Relaxed structures: ZnSe/MgS0.8125Se0.1875 on GaAs(110)

Each layer is strained to the substrate's lattice, and an alloy is one quasirandom cell.

A superlattice of the two layers (Mg32S26Se38Zn32), relaxed in r2SCAN:
128
Lattice="7.9917 0 0 0 11.302 0 0 0 32.2543" pbc="T T T"
Zn 0.005 0.072 0.946
Zn 3.99 0.072 0.946
Se 1.998 4.301 0.991
Se 5.993 4.308 1.019
Zn 0.003 5.714 0.958
Zn 3.992 5.714 0.958
Se 1.998 9.958 1.011
Se 5.993 9.961 0.99
Se 3.996 1.475 2.966
Se 7.99 1.475 2.966
Zn 1.997 2.892 2.99
Zn 5.993 2.895 3.011
Se 3.996 7.132 2.966
Se 7.99 7.132 2.966
Zn 1.998 8.549 3.007
Zn 5.993 8.555 2.994
Zn 0 0.067 4.977
Zn 3.995 0.067 4.977
Se 1.998 4.301 4.991
Se 5.993 4.306 5.004
Zn 0 5.719 4.975
Zn 3.995 5.719 4.975
Se 1.998 9.956 5.003
Se 5.993 9.955 4.998
Se 0 1.475 6.985
Se 3.996 1.475 6.985
Zn 1.998 2.891 6.997
Zn 5.994 2.889 7.001
Se 0 7.125 6.985
Se 3.995 7.125 6.985
Zn 1.998 8.54 7.001
Zn 5.994 8.54 6.998
Zn 0 0.065 8.99
Zn 3.996 0.065 8.99
Se 1.998 4.3 9.002
Se 5.994 4.302 9.001
Zn 0 5.715 8.989
Zn 3.996 5.715 8.989
Se 1.998 9.952 9.001
Se 5.994 9.952 9.001
Se 0.001 1.478 10.991
Se 3.996 1.478 10.991
Zn 1.998 2.893 11.01
Zn 5.994 2.891 11.004
Se 0 7.128 10.99
Se 3.996 7.128 10.99
Zn 1.998 8.542 11.004
Zn 5.994 8.543 11.007
Zn 0.001 0.071 12.991
Zn 3.996 0.071 12.991
Se 1.998 4.302 13.02
Se 5.994 4.304 13.008
Zn 0.001 5.722 12.991
Zn 3.996 5.722 12.991
Se 1.998 9.955 13.008
Se 5.994 9.956 13.012
Se 0 1.47 14.997
Se 3.997 1.47 14.997
Zn 1.998 2.886 15.026
Zn 5.994 2.886 15.007
Se -0.001 7.128 14.992
Se 3.997 7.128 14.992
Zn 1.998 8.542 15.009
Zn 5.994 8.548 15.018
S 1.998 4.168 16.994
S 5.994 4.172 16.963
Mg 0.002 5.558 17.022
Mg 3.994 5.558 17.022
S 1.998 9.823 16.972
S 5.994 9.822 16.99
Mg 0.004 11.22 17.042
Mg 3.992 11.22 17.042
Mg 5.994 2.731 18.931
Mg 1.998 8.372 18.931
Mg 5.994 8.354 18.946
S 0.015 1.363 19.013
S 3.981 1.364 19.013
Mg 1.998 2.79 19.016
S 0.01 6.965 19.013
S 3.986 6.965 19.013
Se 5.994 4.158 21.04
Se 1.998 9.805 21.038
Se 5.994 9.806 21.042
Mg 0 0.053 21.069
Mg 3.996 0.053 21.069
S 1.998 4.165 21.056
Mg 0.057 5.644 21.068
Mg 3.939 5.644 21.068
S 0.014 1.361 23.129
S 3.982 1.361 23.129
Mg 5.994 2.736 23.146
Mg 1.998 2.792 23.092
S 0.008 6.973 23.123
S 3.988 6.973 23.123
Mg 1.998 8.383 23.146
Mg 5.994 8.371 23.141
S 1.998 4.167 25.109
S 5.994 4.17 25.11
Mg 0.003 5.563 25.119
Mg 3.993 5.563 25.119
S 1.998 9.821 25.109
S 5.994 9.822 25.108
Mg 0.007 11.231 25.12
Mg 3.989 11.231 25.12
S 0.014 1.357 27.114
S 3.981 1.357 27.114
Mg 5.994 2.73 27.07
Mg 1.998 2.787 27.124
S 0.008 6.968 27.118
S 3.988 6.968 27.118
Mg 1.998 8.378 27.067
Mg 5.994 8.366 27.071
Mg 0 0.049 29.182
Mg 3.996 0.049 29.182
S 1.998 4.165 29.151
Se 5.994 4.157 29.168
Mg 0.057 5.639 29.18
Mg 3.939 5.639 29.18
Se 1.998 9.806 29.165
Se 5.994 9.806 29.161
S 0.016 1.369 31.243
S 3.979 1.369 31.243
Mg 1.998 2.791 31.18
S 0.009 6.975 31.238
S 3.986 6.975 31.238
Mg 5.994 8.358 31.247
Mg 5.994 2.729 31.267
Mg 1.998 8.376 31.263
